Relaxed structures: Pnnm RuP2(101) on Pa-3 RuS2(100)

1 cell of RuP2(101) on 1 of RuS2(100), with [010] along [010]; the film is strained by −4.2% and −4.6% in the plane and +1.1% along its normal. The learned potential PET-MAD placed the film on the substrate, for up to three pairs of terminations. DFT then relaxed up to 6 Å on each side of the interface, with the rest of the substrate held and the rest of the film rigid, and the same atoms of each slab alone.

The interface (36 P, 34 Ru and 32 S atoms), relaxed in r2SCAN+rVV10:
102
Lattice="5.6178 0 0 0 5.6178 0 0 0 57.6" pbc="T T F"
S 4.988 0.564 6.839
S 3.441 3.375 6.843
Ru 5.586 2.696 7.54
Ru 2.845 5.503 7.542
S 2.179 2.099 8.045
S 0.631 4.908 8.047
S 4.995 2.156 9.61
S 3.435 4.965 9.613
Ru 2.824 2.804 10.254
Ru 5.607 5.613 10.253
S 2.17 0.631 10.894
S 0.641 3.44 10.893
S 4.989 0.629 12.437
S 3.438 3.438 12.437
Ru 2.809 0 13.066
Ru 0 2.809 13.066
S 2.18 2.18 13.694
S 0.629 4.989 13.694
S 4.989 2.18 15.246
S 3.438 4.989 15.246
Ru 0 0 15.874
Ru 2.809 2.809 15.874
S 2.18 0.629 16.503
S 0.629 3.438 16.503
S 4.989 0.629 18.055
S 3.438 3.438 18.055
Ru 2.809 0 18.683
Ru 0 2.809 18.683
S 2.18 2.18 19.312
S 0.629 4.989 19.312
S 4.989 2.18 20.863
S 3.438 4.989 20.863
Ru 0 0 21.492
Ru 2.809 2.809 21.492
S 2.18 0.629 22.121
S 0.629 3.438 22.121
S 4.99 0.637 23.671
S 3.436 3.446 23.671
Ru 2.81 0.01 24.301
Ru 5.616 2.819 24.301
S 2.173 2.188 24.917
S 0.635 4.997 24.917
S 4.979 2.207 26.5
S 3.446 5.016 26.5
Ru 0.012 0.034 27.127
Ru 2.795 2.843 27.127
S 2.202 0.667 27.767
S 0.605 3.476 27.767
P 5.059 0.596 29.292
P 3.365 3.405 29.292
Ru 2.868 0.029 30.09
Ru 5.556 2.837 30.09
P 2.068 2.111 30.454
P 0.738 4.919 30.454
P 4.894 2.058 32.11
P 3.53 4.866 32.109
Ru 2.787 1.39 32.598
Ru 0.02 4.199 32.598
P 0.685 0.711 33.036
P 2.121 3.521 33.038
P 3.503 0.604 34.692
P 4.923 3.418 34.699
Ru 2.807 2.74 35.146
Ru 5.616 5.547 35.147
P 0.697 2.052 35.591
P 2.114 4.874 35.598
P 3.503 1.967 37.235
P 4.923 4.781 37.242
Ru 5.616 1.292 37.69
Ru 2.807 4.103 37.689
P 2.114 0.619 38.141
P 0.697 3.415 38.134
P 4.923 0.526 39.786
P 3.503 3.33 39.779
Ru 5.616 2.655 40.233
Ru 2.807 5.465 40.232
P 2.114 1.981 40.684
P 0.697 4.778 40.677
P 4.923 1.889 42.329
P 3.503 4.693 42.322
Ru 2.807 1.21 42.775
Ru 5.616 4.017 42.776
P 0.697 0.523 43.22
P 2.114 3.344 43.227
P 3.503 0.438 44.865
P 4.923 3.252 44.872
Ru 2.807 2.573 45.318
Ru 5.616 5.38 45.32
P 0.697 1.886 45.763
P 2.114 4.707 45.77
P 3.507 1.831 47.414
P 4.916 4.638 47.415
Ru 5.612 1.139 47.829
Ru 2.811 3.95 47.83
P 2.105 0.463 48.294
P 0.702 3.269 48.293
P 4.902 0.465 50.135
P 3.528 3.276 50.133
Ru 0.051 2.577 50.284
Ru 2.759 5.389 50.284
P 2.107 1.842 50.855
P 0.708 4.646 50.854

The strained slab of Pnnm RuP2(101) alone (36 P and 18 Ru atoms), relaxed in r2SCAN+rVV10:
54
Lattice="5.6178 0 0 0 5.6178 0 0 0 34.56" pbc="T T F"
P 4.948 0.649 6.515
P 3.474 3.458 6.516
Ru 5.56 2.718 7.137
Ru 2.861 5.528 7.138
P 2.107 2.071 7.406
P 0.697 4.879 7.406
P 4.924 2.08 9.16
P 3.497 4.888 9.159
Ru 2.804 1.42 9.656
Ru 5.616 4.229 9.657
P 0.708 0.73 10.086
P 2.095 3.54 10.088
P 3.501 0.642 11.74
P 4.921 3.456 11.748
Ru 2.805 2.777 12.194
Ru 5.614 5.585 12.195
P 0.694 2.09 12.639
P 2.112 4.911 12.646
P 3.501 2.005 14.284
P 4.921 4.819 14.291
Ru 5.614 1.329 14.738
Ru 2.805 4.14 14.737
P 2.112 0.656 15.189
P 0.694 3.453 15.182
P 4.921 0.564 16.834
P 3.501 3.368 16.827
Ru 5.614 2.692 17.282
Ru 2.805 5.503 17.28
P 2.112 2.019 17.732
P 0.694 4.816 17.725
P 4.921 1.927 19.377
P 3.501 4.731 19.37
Ru 2.805 1.248 19.823
Ru 5.614 4.055 19.825
P 0.694 0.561 20.268
P 2.112 3.382 20.275
P 3.501 0.475 21.913
P 4.921 3.29 21.92
Ru 2.805 2.611 22.367
Ru 5.614 5.418 22.368
P 0.694 1.924 22.812
P 2.112 4.745 22.819
P 3.505 1.868 24.462
P 4.914 4.676 24.463
Ru 5.609 1.177 24.877
Ru 2.809 3.988 24.878
P 2.102 0.501 25.342
P 0.699 3.306 25.341
P 4.899 0.502 27.183
P 3.525 3.313 27.181
Ru 0.048 2.615 27.332
Ru 2.756 5.427 27.332
P 2.104 1.88 27.904
P 0.705 4.684 27.903
